Trigonal CsRbI2 from first principles

This crystal was built from CsRbBr2 (P-3m1; itself a randomly generated crystal) by replacing Br by I.

Method
VASP relaxed the cell in PBEsol, with PBE PAW potentials (Rb_sv, I, Cs_sv), a 450 eV cutoff, Gaussian smearing of 0.02 eV. That geometry also served for G0W0@PBE (VASP). A copy was also relaxed with the machine-learned potential MACE-MPA-0.

The G0W0@PBE gap is rough, as its k-mesh is coarse. Spin-orbit coupling is left out of the properties listed below, though the crystal holds I. The formation energy's elemental references include the I2 molecule.

Structure
data_CsRbI2
_symmetry_space_group_name_H-M 'P-3m1'
_symmetry_Int_Tables_number 164
_cell_length_a 5.142
_cell_length_b 5.142
_cell_length_c 9.105
_cell_angle_alpha 90
_cell_angle_beta 90
_cell_angle_gamma 120
loop_
_atom_site_label
_atom_site_fract_x
_atom_site_fract_y
_atom_site_fract_z
I1 0.6667 0.3333 0.2622
Rb1 0 0 0.5
Cs1 0 0 0

Properties
Property | Method and value
Band gap (eV) | PBEsol gives 3.78, G0W0@PBE gives 6.08
Formation energy (eV/atom) | PBEsol gives −1.649, MACE-MPA-0 gives −1.641
Volume per atom (Å³) | PBEsol gives 52.12, MACE-MPA-0 gives 56.54
Mean static permittivity | PBEsol gives 5.5
Bulk modulus (GPa) | PBEsol gives 10, MACE-MPA-0 gives 8
Harmonic-mean electron mass (m_e) | PBEsol gives 0.332

In PBEsol the gap is direct; the valence edge is mainly I p.

Stability
At 0 K, PBEsol finds no imaginary vibration at the zone centre.

Computing times, on virtual CPUs of a shared server
Method | k-points | One run
PBEsol (VASP) | 7×7×3 | not given
r2SCAN (VASP) | 7×7×3 | not given
B3PW91 (PySCF) | 4×4×2 | 31 min on 1 CPU
G0W0@PBE (VASP) | 3×3×2 | not given
MACE-MPA-0 | n/a | under 1 s on 1 CPU
One run is the wall time to compute the 4-atom cell from scratch, at fixed geometry with those k-points, plus any analysis of its bands, orbitals and charges, which differs between methods.